Relaxed structures from a DFT study of the etch step (*O)2SiF2 + PF3(g) → (*O)SiF3 + *OPF2 (PF3 breaking the Si-O back bond; once the site has reacted with 1 HF) on amorphous SiO2 with 4.1 OH per nm²

They can include metastable forms, forms that only their symmetry keeps from distorting, and reference structures, such as a clean host or a free molecule. Many lattices were held, and may come from another functional. Learned potentials proposed many of the starting structures, and made any amorphous part.

A slab (5 F, 12 H, 59 O, 1 P and 29 Si atoms), relaxed in r2SCAN+rVV10 with the first 34 atoms held:
106
Lattice="12.0481 0 0 -0.1842 12.0409 0 0 0 25" pbc="T T F"
H 6.495 8.504 6
H 1.397 2.37 6.221
H 5.891 4.253 6.189
H 11.44 11.547 6.235
O 0.269 11.591 6.618
O 0.771 2.226 6.933
O 8.161 3.645 7.092
H 10.633 4.226 7.212
Si 6.606 3.958 7.436
Si 6.571 8.685 7.449
Si 0.771 0.764 7.654
O 7.192 10.182 7.744
H 2.94 4.14 7.884
Si 9.444 3.98 8.027
O 5.941 2.668 8.148
O 7.549 7.546 8.092
O 5.076 8.57 8.086
O 2.237 0.405 8.21
O 6.488 5.182 8.481
O 9.145 0.083 8.704
O 11.695 0.874 8.784
O 9.067 5.368 8.81
O 3.884 10.753 8.875
O 9.703 2.679 8.951
Si 7.654 6.183 8.968
Si 7.948 10.878 9.001
Si 3.326 0.06 9.347
Si 10.2 1.178 9.301
Si 4.285 9.267 9.312
O 8.806 9.659 9.647
O 2.968 8.441 9.835
O 6.863 11.426 10.101
O 5.329 9.28 10.562
O 2.308 11.819 10.685
Si 2.948 4.268 9.348
O 2.964 5.865 9.498
Si 5.344 2.518 9.645
O 4.479 1.149 9.658
O 4.316 3.705 10.003
O 1.716 3.566 10.171
O 7.355 6.469 10.527
Si 2.862 7.022 10.591
O 6.585 2.65 10.664
O 10.255 1.028 10.905
Si 9.272 9.53 11.196
O 1.445 6.803 11.348
O 10.818 9.907 11.396
O 4.163 7.035 11.572
Si 1.271 3.245 11.709
Si 7.157 11.56 11.707
O 11.714 3.054 11.764
O 9.008 8.054 11.768
O 9.045 3.152 11.879
Si 4.992 8.402 11.916
Si 10.363 2.199 12.029
Si 7.517 2.57 11.987
Si 7.697 7.12 11.956
O 8.378 10.562 12.072
Si 2.055 0.269 12.154
O 7.763 0.984 12.175
O 2.033 1.9 12.251
O 0.361 11.786 12.322
O 6.438 7.998 12.502
O 1.661 4.525 12.649
Si 11.631 10.426 12.69
Si 1.203 6.082 12.784
O 5.975 11.173 12.753
O 4.03 9.242 12.901
O 8.042 6.033 13.078
O 0.585 9.228 13.095
O 6.741 3.247 13.217
O 11.723 6.152 13.343
O 2.797 11.6 13.281
O 10.409 1.513 13.488
O 2.028 7.045 13.825
H 7.273 3.679 13.919
O 10.632 10.881 13.895
Si 3.441 10.285 13.991
F 4.151 4.178 14.066
Si 1.286 8.424 14.326
H 7.983 9.818 14.317
P 4.279 2.657 14.437
Si 6.14 11.045 14.377
Si 10.734 0.335 14.55
Si 8.275 6.13 14.684
O 7.137 9.813 14.785
Si 11.315 6.541 14.892
O 2.374 9.465 14.915
O 4.659 10.763 14.946
O 6.91 0.366 15.034
O 9.733 6.794 14.956
O 8.209 4.559 15.1
F 2.898 2.552 15.229
O 0.103 0.589 15.285
O 0.098 7.9 15.307
H 7.061 7.92 15.342
H 0.4 1.481 15.478
O 7.148 6.962 15.47
O 9.513 0.284 15.613
F 5.191 2.842 15.71
O 11.685 5.328 15.905
H 8.138 4.255 16.009
Si 8.053 0.666 16.125
H 0.468 5.378 16.383
F 7.997 2.2 16.488
F 7.574 11.925 17.454

A slab (5 F, 12 H, 59 O, 1 P and 29 Si atoms), relaxed in r2SCAN+rVV10 with the first 34 atoms held:
106
Lattice="12.0481 0 0 -0.1842 12.0409 0 0 0 25" pbc="T T F"
H 6.495 8.504 6
H 1.397 2.37 6.221
H 5.891 4.253 6.189
H 11.44 11.547 6.235
O 0.269 11.591 6.618
O 0.771 2.226 6.933
O 8.161 3.645 7.092
H 10.633 4.226 7.212
Si 6.606 3.958 7.436
Si 6.571 8.685 7.449
Si 0.771 0.764 7.654
O 7.192 10.182 7.744
H 2.94 4.14 7.884
Si 9.444 3.98 8.027
O 5.941 2.668 8.148
O 7.549 7.546 8.092
O 5.076 8.57 8.086
O 2.237 0.405 8.21
O 6.488 5.182 8.481
O 9.145 0.083 8.704
O 11.695 0.874 8.784
O 9.067 5.368 8.81
O 3.884 10.753 8.875
O 9.703 2.679 8.951
Si 7.654 6.183 8.968
Si 7.948 10.878 9.001
Si 3.326 0.06 9.347
Si 10.2 1.178 9.301
Si 4.285 9.267 9.312
O 8.806 9.659 9.647
O 2.968 8.441 9.835
O 6.863 11.426 10.101
O 5.329 9.28 10.562
O 2.308 11.819 10.685
Si 2.952 4.263 9.349
O 2.956 5.863 9.484
Si 5.35 2.517 9.647
O 4.478 1.151 9.661
O 4.325 3.709 10.001
O 1.726 3.564 10.186
O 7.35 6.482 10.525
Si 2.868 7.016 10.582
O 6.602 2.644 10.655
O 10.263 1.031 10.905
Si 9.271 9.538 11.197
O 1.458 6.79 11.354
O 10.824 9.904 11.386
O 4.18 7.017 11.55
Si 1.292 3.235 11.727
Si 7.154 11.552 11.712
O 11.731 3.049 11.788
O 9.007 8.061 11.765
O 9.052 3.135 11.904
Si 4.99 8.393 11.906
Si 10.377 2.193 12.036
Si 7.513 2.569 11.996
Si 7.692 7.136 11.954
O 8.399 10.588 12.06
Si 2.07 0.266 12.158
O 7.737 0.981 12.199
O 2.049 1.889 12.255
O 0.382 11.765 12.343
O 6.434 8.016 12.511
O 1.698 4.513 12.668
Si 11.65 10.397 12.676
Si 1.224 6.066 12.788
O 5.969 11.15 12.756
O 3.981 9.212 12.865
O 8.027 6.044 13.075
O 0.593 9.186 13.067
O 6.72 3.262 13.205
O 2.82 11.596 13.283
O 11.749 6.125 13.36
O 10.432 1.475 13.483
O 2.049 7.027 13.832
H 7.247 3.702 13.903
O 10.681 10.849 13.913
Si 3.43 10.251 13.969
Si 1.288 8.399 14.313
Si 6.077 11.191 14.394
Si 10.784 0.315 14.533
Si 8.28 6.18 14.674
O 6.458 0.68 14.946
Si 11.297 6.544 14.89
O 9.731 6.869 14.92
O 2.346 9.469 14.907
O 4.649 10.671 14.934
O 7.237 10.221 14.969
H 8.133 10.576 15.022
O 8.222 4.62 15.115
O 0.103 0.772 15.276
O 0.105 7.89 15.303
P 5.323 1.738 15.404
O 7.16 7.049 15.442
H 7.164 8.012 15.354
O 9.553 0.212 15.615
O 11.544 5.341 15.945
H 0.479 0.214 15.962
H 8.32 4.315 16.021
F 6.31 2.774 16.083
H 0.39 5.084 16.18
F 4.865 1.043 16.757
F 9.069 2.454 16.897
Si 9.211 0.894 17.023
F 7.884 0.302 17.592
F 10.362 0.619 18.055

A slab (5 F, 12 H, 59 O, 1 P and 29 Si atoms), relaxed in r2SCAN+rVV10 with the first 34 atoms held:
106
Lattice="12.0481 0 0 -0.1842 12.0409 0 0 0 25" pbc="T T F"
H 6.495 8.504 6
H 1.397 2.37 6.221
H 5.891 4.253 6.189
H 11.44 11.547 6.235
O 0.269 11.591 6.618
O 0.771 2.226 6.933
O 8.161 3.645 7.092
H 10.633 4.226 7.212
Si 6.606 3.958 7.436
Si 6.571 8.685 7.449
Si 0.771 0.764 7.654
O 7.192 10.182 7.744
H 2.94 4.14 7.884
Si 9.444 3.98 8.027
O 5.941 2.668 8.148
O 7.549 7.546 8.092
O 5.076 8.57 8.086
O 2.237 0.405 8.21
O 6.488 5.182 8.481
O 9.145 0.083 8.704
O 11.695 0.874 8.784
O 9.067 5.368 8.81
O 3.884 10.753 8.875
O 9.703 2.679 8.951
Si 7.654 6.183 8.968
Si 7.948 10.878 9.001
Si 3.326 0.06 9.347
Si 10.2 1.178 9.301
Si 4.285 9.267 9.312
O 8.806 9.659 9.647
O 2.968 8.441 9.835
O 6.863 11.426 10.101
O 5.329 9.28 10.562
O 2.308 11.819 10.685
Si 2.936 4.265 9.349
O 2.952 5.864 9.494
Si 5.34 2.522 9.643
O 4.479 1.151 9.658
O 4.305 3.704 10.002
O 1.702 3.573 10.179
O 7.355 6.482 10.526
O 6.589 2.68 10.649
Si 2.857 7.022 10.585
O 10.252 1.03 10.904
Si 9.296 9.551 11.191
O 1.438 6.809 11.344
O 10.857 9.88 11.374
O 4.159 7.029 11.567
Si 1.268 3.242 11.72
Si 7.167 11.54 11.716
O 11.71 3.048 11.798
O 8.998 8.083 11.772
O 9.036 3.124 11.913
Si 4.986 8.401 11.912
Si 10.362 2.178 12.049
Si 7.493 2.571 11.988
Si 7.701 7.14 11.951
O 8.462 10.639 12.035
Si 2.061 0.277 12.153
O 7.679 0.986 12.192
O 2.042 1.905 12.248
O 0.372 11.785 12.318
O 6.419 7.976 12.521
O 1.67 4.535 12.653
Si 11.657 10.409 12.67
Si 1.2 6.092 12.778
O 6.035 11.05 12.775
O 4.007 9.228 12.894
O 8.072 6.035 13.057
O 0.63 9.219 13.059
O 6.71 3.285 13.199
O 2.812 11.614 13.278
O 11.727 6.16 13.352
O 10.408 1.46 13.491
O 2.04 7.04 13.823
H 7.274 3.638 13.918
O 10.686 10.841 13.898
Si 3.452 10.295 13.981
Si 1.302 8.429 14.311
F 4.949 5.322 14.436
Si 6.191 10.951 14.411
P 4.225 3.899 14.452
Si 10.752 0.293 14.553
Si 8.337 6.102 14.65
Si 11.327 6.554 14.904
O 2.375 9.482 14.913
O 7.215 9.831 14.926
O 4.667 10.75 14.935
O 6.963 0.3 15.014
O 9.743 6.81 14.997
H 7.071 8.875 14.999
O 8.266 4.529 15.053
O 0.103 0.73 15.253
H 6.313 6.654 15.35
O 0.106 7.923 15.29
F 3 4.361 15.358
O 7.207 7.014 15.403
F 5.076 3.283 15.624
O 9.569 0.224 15.652
H 8.422 4.174 15.932
O 11.654 5.347 15.93
H 0.428 0.198 15.983
H 0.506 5.02 16.011
Si 8.091 0.606 16.112
F 8.033 2.157 16.428
F 7.593 11.922 17.469

A slab (5 F, 12 H, 59 O, 1 P and 29 Si atoms), relaxed in r2SCAN+rVV10 with the first 34 atoms held:
106
Lattice="12.0481 0 0 -0.1842 12.0409 0 0 0 25" pbc="T T F"
H 6.495 8.504 6
H 1.397 2.37 6.221
H 5.891 4.253 6.189
H 11.44 11.547 6.235
O 0.269 11.591 6.618
O 0.771 2.226 6.933
O 8.161 3.645 7.092
H 10.633 4.226 7.212
Si 6.606 3.958 7.436
Si 6.571 8.685 7.449
Si 0.771 0.764 7.654
O 7.192 10.182 7.744
H 2.94 4.14 7.884
Si 9.444 3.98 8.027
O 5.941 2.668 8.148
O 7.549 7.546 8.092
O 5.076 8.57 8.086
O 2.237 0.405 8.21
O 6.488 5.182 8.481
O 9.145 0.083 8.704
O 11.695 0.874 8.784
O 9.067 5.368 8.81
O 3.884 10.753 8.875
O 9.703 2.679 8.951
Si 7.654 6.183 8.968
Si 7.948 10.878 9.001
Si 3.326 0.06 9.347
Si 10.2 1.178 9.301
Si 4.285 9.267 9.312
O 8.806 9.659 9.647
O 2.968 8.441 9.835
O 6.863 11.426 10.101
O 5.329 9.28 10.562
O 2.308 11.819 10.685
Si 2.945 4.27 9.348
O 2.989 5.869 9.489
Si 5.343 2.515 9.644
O 4.483 1.144 9.654
O 4.306 3.695 10.005
O 1.699 3.599 10.174
O 7.349 6.467 10.532
Si 2.868 7.02 10.584
O 6.591 2.657 10.651
O 10.256 1.041 10.905
Si 9.277 9.537 11.196
O 1.45 6.792 11.334
O 10.827 9.89 11.388
O 4.165 7.043 11.577
Si 1.264 3.255 11.712
Si 7.16 11.554 11.713
O 11.704 3.078 11.782
O 9.005 8.057 11.765
O 9.032 3.146 11.899
Si 4.985 8.412 11.918
Si 10.36 2.202 12.039
Si 7.499 2.569 11.991
Si 7.713 7.111 11.957
Si 2.039 0.283 12.142
O 8.4 10.582 12.056
O 7.733 0.985 12.186
O 2.022 1.907 12.218
O 0.346 11.794 12.29
O 6.441 7.999 12.516
O 1.692 4.528 12.66
Si 11.641 10.424 12.674
Si 1.216 6.086 12.776
O 5.987 11.134 12.757
O 4.048 9.248 12.929
O 8.053 6.038 13.094
O 0.616 9.235 13.063
O 6.701 3.254 13.204
O 11.742 6.146 13.339
O 2.769 11.606 13.268
O 10.408 1.49 13.483
O 2.045 7.055 13.809
H 7.258 3.63 13.92
O 10.68 10.875 13.906
H 6.923 8.962 13.993
Si 3.429 10.316 13.992
F 3.906 2.721 14.323
Si 1.292 8.431 14.307
Si 6.139 10.953 14.383
Si 10.791 0.338 14.545
P 4.227 4.241 14.562
Si 8.332 6.047 14.696
O 6.998 9.613 14.714
Si 11.349 6.521 14.898
O 2.364 9.484 14.914
O 4.622 10.844 14.939
O 8.301 4.457 15.033
O 9.763 6.746 14.993
O 7.047 0.166 15.091
O 0.166 0.778 15.185
O 0.099 7.911 15.279
F 2.97 4.539 15.499
O 7.181 6.808 15.53
O 9.649 0.283 15.692
F 5.27 4.043 15.728
H 7.243 7.758 15.693
H 0.5 0.304 15.95
H 8.248 4.121 15.933
O 11.727 5.324 15.915
H 0.597 5.053 16.015
Si 8.158 0.563 16.172
F 7.982 2.1 16.494
F 7.723 11.833 17.517

A slab (5 F, 12 H, 59 O, 1 P and 29 Si atoms), relaxed in r2SCAN+rVV10 with the first 34 atoms held:
106
Lattice="12.0481 0 0 -0.1842 12.0409 0 0 0 25" pbc="T T F"
H 6.495 8.504 6
H 1.397 2.37 6.221
H 5.891 4.253 6.189
H 11.44 11.547 6.235
O 0.269 11.591 6.618
O 0.771 2.226 6.933
O 8.161 3.645 7.092
H 10.633 4.226 7.212
Si 6.606 3.958 7.436
Si 6.571 8.685 7.449
Si 0.771 0.764 7.654
O 7.192 10.182 7.744
H 2.94 4.14 7.884
Si 9.444 3.98 8.027
O 5.941 2.668 8.148
O 7.549 7.546 8.092
O 5.076 8.57 8.086
O 2.237 0.405 8.21
O 6.488 5.182 8.481
O 9.145 0.083 8.704
O 11.695 0.874 8.784
O 9.067 5.368 8.81
O 3.884 10.753 8.875
O 9.703 2.679 8.951
Si 7.654 6.183 8.968
Si 7.948 10.878 9.001
Si 3.326 0.06 9.347
Si 10.2 1.178 9.301
Si 4.285 9.267 9.312
O 8.806 9.659 9.647
O 2.968 8.441 9.835
O 6.863 11.426 10.101
O 5.329 9.28 10.562
O 2.308 11.819 10.685
Si 2.963 4.271 9.352
O 2.977 5.869 9.487
Si 5.349 2.513 9.638
O 4.479 1.149 9.659
O 4.335 3.709 10.008
O 1.738 3.577 10.189
O 7.354 6.453 10.536
O 6.634 2.631 10.603
Si 2.862 7.019 10.588
O 10.266 1.017 10.903
Si 9.265 9.531 11.204
O 1.454 6.783 11.351
O 10.815 9.892 11.41
O 4.169 7.034 11.561
Si 1.304 3.249 11.731
Si 7.151 11.57 11.709
O 11.745 3.05 11.772
O 9.081 3.142 11.821
O 8.978 8.056 11.782
Si 7.549 2.583 11.937
Si 4.979 8.406 11.914
Si 10.396 2.194 12.019
Si 7.67 7.119 11.966
O 8.39 10.593 12.065
Si 2.064 0.273 12.157
O 7.712 1.005 12.216
O 2.06 1.899 12.251
O 0.37 11.786 12.338
O 6.422 8.009 12.508
O 1.701 4.527 12.676
Si 11.636 10.422 12.696
O 5.971 11.158 12.746
Si 1.228 6.087 12.807
O 4.009 9.244 12.89
O 6.828 3.376 13.144
O 7.95 6.014 13.117
O 0.598 9.233 13.099
H 7.116 4.305 13.196
O 2.814 11.612 13.283
O 11.753 6.168 13.363
O 10.408 1.504 13.474
F 4.614 5.079 13.744
O 2.065 7.067 13.816
O 10.635 10.88 13.901
Si 3.443 10.289 13.988
Si 1.308 8.426 14.33
H 8.049 9.904 14.445
Si 6.136 11.063 14.373
Si 10.7 0.339 14.55
P 4.345 3.77 14.581
Si 8.31 6.296 14.711
O 9.706 7.126 14.731
O 7.156 9.865 14.813
Si 11.246 6.645 14.863
O 2.374 9.491 14.924
O 4.668 10.741 14.944
O 6.852 0.416 15.006
O 0.014 0.769 15.309
O 0.129 7.917 15.317
H 6.971 8.019 15.267
O 8.62 4.871 15.406
F 3.183 4.348 15.473
O 7.123 7.078 15.451
O 9.448 0.253 15.576
F 5.509 3.978 15.636
H 7.938 4.226 15.62
O 11.415 5.465 15.946
H 0.293 0.294 16.095
Si 8.015 0.772 16.056
H 10.639 4.897 16.052
F 8.022 2.336 16.249
F 7.704 0.146 17.46

A slab (5 F, 12 H, 59 O, 1 P and 29 Si atoms), relaxed in r2SCAN+rVV10 with the first 34 atoms held:
106
Lattice="12.0481 0 0 -0.1842 12.0409 0 0 0 25" pbc="T T F"
H 6.495 8.504 6
H 1.397 2.37 6.221
H 5.891 4.253 6.189
H 11.44 11.547 6.235
O 0.269 11.591 6.618
O 0.771 2.226 6.933
O 8.161 3.645 7.092
H 10.633 4.226 7.212
Si 6.606 3.958 7.436
Si 6.571 8.685 7.449
Si 0.771 0.764 7.654
O 7.192 10.182 7.744
H 2.94 4.14 7.884
Si 9.444 3.98 8.027
O 5.941 2.668 8.148
O 7.549 7.546 8.092
O 5.076 8.57 8.086
O 2.237 0.405 8.21
O 6.488 5.182 8.481
O 9.145 0.083 8.704
O 11.695 0.874 8.784
O 9.067 5.368 8.81
O 3.884 10.753 8.875
O 9.703 2.679 8.951
Si 7.654 6.183 8.968
Si 7.948 10.878 9.001
Si 3.326 0.06 9.347
Si 10.2 1.178 9.301
Si 4.285 9.267 9.312
O 8.806 9.659 9.647
O 2.968 8.441 9.835
O 6.863 11.426 10.101
O 5.329 9.28 10.562
O 2.308 11.819 10.685
Si 2.951 4.266 9.347
O 2.966 5.864 9.486
Si 5.345 2.516 9.644
O 4.478 1.149 9.656
O 4.319 3.705 10.005
O 1.718 3.565 10.17
O 7.361 6.468 10.529
Si 2.865 7.019 10.581
O 6.596 2.642 10.65
O 10.263 1.038 10.906
Si 9.269 9.533 11.197
O 1.446 6.795 11.335
O 10.811 9.921 11.399
O 4.168 7.027 11.559
Si 1.28 3.24 11.709
Si 7.149 11.559 11.708
O 11.719 3.069 11.777
O 9.011 8.056 11.771
O 9.042 3.152 11.887
Si 4.993 8.393 11.913
Si 10.367 2.207 12.032
Si 7.512 2.567 11.985
Si 7.703 7.117 11.959
O 8.367 10.557 12.076
Si 2.063 0.266 12.158
O 7.762 0.982 12.177
O 2.032 1.894 12.245
O 0.372 11.779 12.342
O 6.438 7.99 12.503
O 1.702 4.523 12.645
Si 11.626 10.426 12.697
Si 1.214 6.078 12.772
O 5.965 11.175 12.752
O 4.023 9.23 12.893
O 8.061 6.032 13.08
O 0.561 9.215 13.101
O 6.712 3.246 13.197
O 11.738 6.124 13.335
O 2.814 11.598 13.279
O 10.412 1.516 13.488
O 2.034 7.044 13.811
H 7.241 3.661 13.912
O 10.626 10.889 13.9
F 4.549 5.11 13.993
Si 3.437 10.272 13.987
Si 1.277 8.411 14.324
H 7.968 9.818 14.261
Si 6.129 11.041 14.377
P 4.135 3.674 14.474
Si 10.71 0.338 14.557
Si 8.287 6.099 14.688
O 7.149 9.826 14.776
Si 11.339 6.49 14.895
O 2.361 9.461 14.907
O 4.656 10.729 14.949
O 6.869 0.371 15.041
O 9.757 6.72 14.986
O 8.186 4.524 15.089
O 0.066 0.592 15.321
O 0.1 7.866 15.304
F 2.904 4.136 15.381
H 7.082 7.897 15.351
O 7.17 6.94 15.479
O 9.478 0.313 15.605
F 5.172 3.544 15.656
H 0.199 1.43 15.77
O 11.736 5.275 15.892
H 8.07 4.224 15.994
Si 8.015 0.664 16.13
H 0.613 5.173 16.132
F 7.936 2.191 16.522
F 7.559 11.898 17.448

A slab (5 F, 12 H, 59 O, 1 P and 29 Si atoms), relaxed in r2SCAN+rVV10 with the first 34 atoms held:
106
Lattice="12.0481 0 0 -0.1842 12.0409 0 0 0 25" pbc="T T F"
H 6.495 8.504 6
H 1.397 2.37 6.221
H 5.891 4.253 6.189
H 11.44 11.547 6.235
O 0.269 11.591 6.618
O 0.771 2.226 6.933
O 8.161 3.645 7.092
H 10.633 4.226 7.212
Si 6.606 3.958 7.436
Si 6.571 8.685 7.449
Si 0.771 0.764 7.654
O 7.192 10.182 7.744
H 2.94 4.14 7.884
Si 9.444 3.98 8.027
O 5.941 2.668 8.148
O 7.549 7.546 8.092
O 5.076 8.57 8.086
O 2.237 0.405 8.21
O 6.488 5.182 8.481
O 9.145 0.083 8.704
O 11.695 0.874 8.784
O 9.067 5.368 8.81
O 3.884 10.753 8.875
O 9.703 2.679 8.951
Si 7.654 6.183 8.968
Si 7.948 10.878 9.001
Si 3.326 0.06 9.347
Si 10.2 1.178 9.301
Si 4.285 9.267 9.312
O 8.806 9.659 9.647
O 2.968 8.441 9.835
O 6.863 11.426 10.101
O 5.329 9.28 10.562
O 2.308 11.819 10.685
Si 2.952 4.262 9.351
O 2.96 5.862 9.487
Si 5.35 2.517 9.646
O 4.479 1.15 9.659
O 4.325 3.708 10.002
O 1.727 3.562 10.187
O 7.355 6.477 10.527
O 6.609 2.647 10.645
Si 2.869 7.017 10.583
O 10.262 1.03 10.905
Si 9.272 9.539 11.197
O 1.458 6.79 11.352
O 10.826 9.898 11.384
O 4.179 7.021 11.553
Si 1.296 3.231 11.729
Si 7.156 11.558 11.711
O 11.734 3.042 11.796
O 9.008 8.062 11.766
O 9.059 3.14 11.902
Si 4.992 8.396 11.909
Si 10.378 2.188 12.038
Si 7.52 2.575 11.985
Si 7.694 7.136 11.955
O 8.4 10.591 12.06
Si 2.067 0.263 12.158
O 7.742 0.988 12.191
O 2.052 1.886 12.257
O 0.373 11.771 12.33
O 6.437 8.016 12.508
O 1.699 4.513 12.666
Si 11.656 10.395 12.669
Si 1.223 6.065 12.785
O 5.972 11.166 12.759
O 3.997 9.213 12.881
O 8.029 6.051 13.084
O 0.606 9.192 13.065
O 6.722 3.275 13.187
O 2.796 11.573 13.279
O 11.745 6.125 13.353
O 10.418 1.468 13.486
O 2.047 7.023 13.832
H 7.232 3.734 13.882
O 10.686 10.841 13.909
Si 3.433 10.255 13.979
Si 1.291 8.398 14.313
F 4.438 1.798 14.444
Si 6.08 11.196 14.396
Si 10.788 0.306 14.529
Si 8.26 6.207 14.685
O 6.548 0.677 14.948
Si 11.304 6.534 14.887
O 9.734 6.837 14.946
O 2.355 9.458 14.916
O 4.649 10.698 14.94
O 7.225 10.194 14.957
H 8.134 10.519 14.971
O 8.127 4.655 15.154
O 0.108 0.773 15.26
O 0.1 7.889 15.294
H 7.169 8.083 15.309
O 7.164 7.122 15.428
P 5.627 1.881 15.49
O 9.565 0.18 15.616
H 0.512 0.213 15.927
O 11.58 5.329 15.935
H 8.24 4.365 16.062
H 0.432 5.044 16.107
F 4.864 1.117 16.659
F 8.713 2.351 16.825
Si 9.123 0.841 17
F 7.902 0.07 17.598
F 10.298 0.795 18.039

A slab (5 F, 12 H, 59 O, 1 P and 29 Si atoms), relaxed in r2SCAN+rVV10 with the first 34 atoms held:
106
Lattice="12.0481 0 0 -0.1842 12.0409 0 0 0 25" pbc="T T F"
H 6.495 8.504 6
H 1.397 2.37 6.221
H 5.891 4.253 6.189
H 11.44 11.547 6.235
O 0.269 11.591 6.618
O 0.771 2.226 6.933
O 8.161 3.645 7.092
H 10.633 4.226 7.212
Si 6.606 3.958 7.436
Si 6.571 8.685 7.449
Si 0.771 0.764 7.654
O 7.192 10.182 7.744
H 2.94 4.14 7.884
Si 9.444 3.98 8.027
O 5.941 2.668 8.148
O 7.549 7.546 8.092
O 5.076 8.57 8.086
O 2.237 0.405 8.21
O 6.488 5.182 8.481
O 9.145 0.083 8.704
O 11.695 0.874 8.784
O 9.067 5.368 8.81
O 3.884 10.753 8.875
O 9.703 2.679 8.951
Si 7.654 6.183 8.968
Si 7.948 10.878 9.001
Si 3.326 0.06 9.347
Si 10.2 1.178 9.301
Si 4.285 9.267 9.312
O 8.806 9.659 9.647
O 2.968 8.441 9.835
O 6.863 11.426 10.101
O 5.329 9.28 10.562
O 2.308 11.819 10.685
Si 2.953 4.263 9.347
O 2.955 5.862 9.481
Si 5.349 2.518 9.647
O 4.477 1.152 9.66
O 4.327 3.712 9.999
O 1.729 3.551 10.176
O 7.356 6.474 10.529
Si 2.867 7.015 10.58
O 6.597 2.643 10.66
O 10.259 1.036 10.907
Si 9.271 9.541 11.197
O 1.457 6.784 11.348
O 10.823 9.905 11.39
O 4.183 7.014 11.545
Si 1.293 3.23 11.717
Si 7.152 11.552 11.713
O 11.727 3.059 11.777
O 9.009 8.062 11.762
O 9.044 3.146 11.896
Si 4.988 8.392 11.906
Si 10.373 2.206 12.028
Si 7.51 2.57 11.999
Si 7.695 7.139 11.954
O 8.396 10.59 12.056
Si 2.065 0.256 12.159
O 7.733 0.982 12.204
O 2.03 1.879 12.26
O 0.376 11.76 12.337
O 6.433 8.013 12.509
O 1.706 4.506 12.654
Si 11.641 10.397 12.686
O 5.961 11.15 12.749
Si 1.224 6.054 12.781
O 3.98 9.206 12.866
O 8.039 6.061 13.091
O 0.571 9.183 13.09
O 6.727 3.259 13.218
O 11.737 6.099 13.33
O 2.808 11.579 13.282
O 10.424 1.508 13.487
O 2.033 7.022 13.825
H 7.244 3.764 13.877
O 10.663 10.867 13.908
Si 3.417 10.237 13.975
Si 1.275 8.386 14.326
F 4.212 2.183 14.367
Si 6.053 11.223 14.385
Si 10.778 0.325 14.522
Si 8.255 6.227 14.693
O 6.358 0.731 14.893
Si 11.324 6.496 14.867
O 2.347 9.441 14.913
O 4.641 10.667 14.931
O 9.752 6.792 14.956
O 7.247 10.31 14.977
O 8.081 4.693 15.212
H 8.082 10.742 15.208
O 0.115 0.63 15.297
O 0.09 7.859 15.306
H 7.224 8.143 15.317
H 0.389 1.538 15.446
Si 5.268 1.769 15.446
O 7.187 7.182 15.428
O 9.52 0.229 15.596
O 11.77 5.242 15.8
F 5.984 3.049 16.016
H 7.635 4.498 16.04
F 4.47 1.158 16.652
P 8.953 1.284 16.675
H 11.902 5.408 16.736
F 7.957 0.29 17.394
F 10.118 1.2 17.745

A slab (5 F, 12 H, 59 O, 1 P and 29 Si atoms), relaxed in r2SCAN+rVV10 with the first 34 atoms held:
106
Lattice="12.0481 0 0 -0.1842 12.0409 0 0 0 25" pbc="T T F"
H 6.495 8.504 6
H 1.397 2.37 6.221
H 5.891 4.253 6.189
H 11.44 11.547 6.235
O 0.269 11.591 6.618
O 0.771 2.226 6.933
O 8.161 3.645 7.092
H 10.633 4.226 7.212
Si 6.606 3.958 7.436
Si 6.571 8.685 7.449
Si 0.771 0.764 7.654
O 7.192 10.182 7.744
H 2.94 4.14 7.884
Si 9.444 3.98 8.027
O 5.941 2.668 8.148
O 7.549 7.546 8.092
O 5.076 8.57 8.086
O 2.237 0.405 8.21
O 6.488 5.182 8.481
O 9.145 0.083 8.704
O 11.695 0.874 8.784
O 9.067 5.368 8.81
O 3.884 10.753 8.875
O 9.703 2.679 8.951
Si 7.654 6.183 8.968
Si 7.948 10.878 9.001
Si 3.326 0.06 9.347
Si 10.2 1.178 9.301
Si 4.285 9.267 9.312
O 8.806 9.659 9.647
O 2.968 8.441 9.835
O 6.863 11.426 10.101
O 5.329 9.28 10.562
O 2.308 11.819 10.685
Si 2.951 4.262 9.35
O 2.955 5.862 9.484
Si 5.351 2.517 9.647
O 4.478 1.151 9.66
O 4.325 3.709 10.001
O 1.727 3.558 10.185
O 7.353 6.482 10.526
Si 2.868 7.015 10.581
O 6.604 2.645 10.653
O 10.261 1.03 10.905
Si 9.274 9.54 11.196
O 1.459 6.791 11.353
O 10.829 9.903 11.38
O 4.183 7.015 11.546
Si 1.293 3.232 11.727
Si 7.155 11.552 11.712
O 11.731 3.045 11.791
O 9.008 8.065 11.766
O 9.051 3.134 11.909
Si 4.99 8.392 11.905
Si 10.376 2.189 12.038
Si 7.511 2.57 11.997
Si 7.694 7.137 11.955
O 8.406 10.595 12.057
Si 2.073 0.264 12.16
O 7.732 0.982 12.201
O 2.05 1.887 12.259
O 0.386 11.762 12.347
O 6.434 8.015 12.511
O 1.7 4.513 12.663
Si 11.653 10.392 12.673
Si 1.225 6.064 12.785
O 5.973 11.142 12.755
O 3.979 9.208 12.862
O 8.033 6.047 13.076
O 0.595 9.181 13.065
O 6.712 3.265 13.201
O 2.823 11.594 13.283
O 11.749 6.123 13.356
O 10.43 1.467 13.484
O 2.05 7.023 13.83
H 7.232 3.705 13.903
O 10.679 10.839 13.907
Si 3.43 10.247 13.968
Si 1.288 8.394 14.313
Si 6.078 11.185 14.392
Si 10.77 0.301 14.531
Si 8.279 6.182 14.677
O 6.452 0.677 14.941
Si 11.303 6.535 14.889
O 9.736 6.853 14.93
O 2.345 9.465 14.906
O 4.652 10.662 14.933
O 7.241 10.218 14.966
H 8.133 10.583 15.032
O 8.203 4.622 15.12
O 0.076 0.757 15.297
O 0.107 7.884 15.302
H 7.17 8.023 15.346
P 5.305 1.728 15.387
O 7.165 7.061 15.439
O 9.522 0.185 15.595
O 11.567 5.33 15.937
H 0.44 0.195 15.987
H 8.279 4.32 16.029
F 6.281 2.781 16.056
H 0.417 5.067 16.148
F 4.854 1.042 16.746
F 9.017 2.412 16.891
Si 9.161 0.852 17.005
F 7.829 0.249 17.555
F 10.302 0.566 18.045
